Relaxed structures: Pm-3m TmMg(110) on Cmcm CaAg(010)

4 cells of TmMg(110) on 4 of CaAg(010), with [1-11] along [10-1]; the film is strained by −0.5% and −4.9% in the plane and +1.0% along its normal. The learned potential PET-MAD placed the film on the substrate, for up to three pairs of terminations. DFT then relaxed up to 6 Å on each side of the interface, with the rest of the substrate held and the rest of the film rigid, and the same atoms of each slab alone.

The interface (24 Ag, 24 Ca, 20 Mg and 20 Tm atoms), relaxed in r2SCAN+rVV10:
88
Lattice="3.9794 4.6953 0 -7.9589 9.3906 0 0 0 40.96" pbc="T T F"
Ca 0.002 1.175 6.603
Ca -3.978 5.87 6.603
Ca 0.002 5.87 6.603
Ca -3.978 10.566 6.603
Ag -1.992 3.523 7.377
Ag 1.988 3.523 7.377
Ag -5.971 8.218 7.377
Ag -1.992 8.218 7.377
Ag -1.99 5.869 8.995
Ag 1.99 5.869 8.995
Ag -5.969 10.565 8.995
Ag -1.99 10.565 8.995
Ca -0.003 3.521 9.758
Ca -3.983 8.216 9.758
Ca -0.003 8.216 9.758
Ca -3.983 12.912 9.758
Ca -1.99 5.869 12.166
Ca 1.99 5.869 12.166
Ca -5.969 10.565 12.166
Ca -1.99 10.565 12.166
Ag 0 3.522 12.941
Ag -3.979 8.217 12.941
Ag 0 8.217 12.941
Ag -3.979 12.912 12.941
Ag 0 1.174 14.59
Ag -3.979 5.869 14.59
Ag 0 5.869 14.59
Ag -3.979 10.565 14.59
Ca -1.99 3.522 15.366
Ca 1.99 3.522 15.366
Ca -5.969 8.217 15.366
Ca -1.99 8.217 15.366
Ca -3.959 5.956 17.741
Ca -0.066 1.069 17.849
Ca -3.995 10.459 17.864
Ca 0.076 5.993 17.979
Ag -1.873 3.643 18.316
Ag 1.881 3.391 18.353
Ag -6.074 8.154 18.546
Ag -1.892 8.296 18.666
Ca -0.033 3.439 20.643
Ca 0.392 8.688 20.731
Ag -6.185 10.258 20.688
Ca -4.277 12.744 20.716
Ca -4.061 8.033 20.765
Ag -1.506 6.343 20.909
Ag -2.157 10.445 21.038
Ag 1.785 5.862 21.405
Mg -4.603 10.081 23.237
Tm 0.294 1.411 23.395
Mg -3.474 6.161 23.387
Tm -0.45 5.344 23.493
Tm -1.697 8.697 23.52
Mg -2.431 2.976 23.586
Mg 2.264 3.808 23.564
Tm -2.387 12.186 23.575
Mg -0.05 3.363 26.023
Tm -4.04 8.132 26.006
Tm -3.033 4.608 26.138
Tm -5.011 11.57 26.106
Tm 1.911 5.74 26.189
Mg -1.055 6.959 26.162
Mg -7.05 9.275 26.159
Mg -2.016 10.444 26.199
Tm 0.439 1.641 28.783
Mg 2.429 3.989 28.783
Tm -0.556 5.163 28.783
Mg -3.54 6.337 28.783
Mg 1.434 7.511 28.783
Tm -1.551 8.684 28.783
Mg -4.535 9.858 28.783
Tm -2.546 12.206 28.783
Mg -0.055 3.402 31.469
Tm -3.044 4.576 31.547
Tm 1.93 5.75 31.547
Mg -1.05 6.924 31.469
Tm -4.039 8.097 31.547
Mg -7.019 9.271 31.469
Mg -2.045 10.445 31.469
Tm -5.034 11.619 31.547
Tm 0.436 1.644 34.135
Tm -0.559 5.166 34.135
Tm -1.554 8.687 34.135
Tm -2.549 12.209 34.135
Mg 2.424 3.992 34.255
Mg -3.545 6.34 34.255
Mg 1.429 7.514 34.255
Mg -4.54 9.861 34.255

The strained slab of Pm-3m TmMg(110) alone (20 Mg and 20 Tm atoms), relaxed in r2SCAN+rVV10:
40
Lattice="3.9794 4.6953 0 -7.9589 9.3906 0 0 0 24" pbc="T T F"
Mg 2.433 3.992 6.54
Mg -3.536 6.341 6.54
Mg 1.438 7.514 6.54
Mg -4.532 9.862 6.539
Tm 0.443 1.645 6.887
Tm -0.552 5.167 6.887
Tm -1.547 8.689 6.887
Tm -2.542 12.209 6.887
Tm -3.038 4.58 9.248
Tm 1.935 5.753 9.248
Tm -4.034 8.101 9.248
Tm -5.028 11.622 9.248
Mg -0.054 3.405 9.451
Mg -1.049 6.928 9.451
Mg -7.019 9.275 9.451
Mg -2.043 10.449 9.452
Tm 0.443 1.645 12.01
Mg 2.433 3.992 12.01
Tm -0.552 5.166 12.01
Mg -3.536 6.34 12.01
Mg 1.438 7.514 12.01
Tm -1.547 8.688 12.01
Mg -4.531 9.861 12.01
Tm -2.541 12.209 12.01
Mg -0.051 3.405 14.696
Mg -1.046 6.927 14.696
Mg -7.015 9.275 14.696
Mg -2.04 10.448 14.696
Tm -3.04 4.579 14.774
Tm 1.934 5.753 14.774
Tm -4.035 8.101 14.774
Tm -5.03 11.622 14.774
Tm 0.44 1.648 17.362
Tm -0.555 5.169 17.362
Tm -1.55 8.691 17.362
Tm -2.545 12.212 17.362
Mg 2.428 3.996 17.483
Mg -3.541 6.343 17.483
Mg 1.433 7.517 17.483
Mg -4.536 9.865 17.483
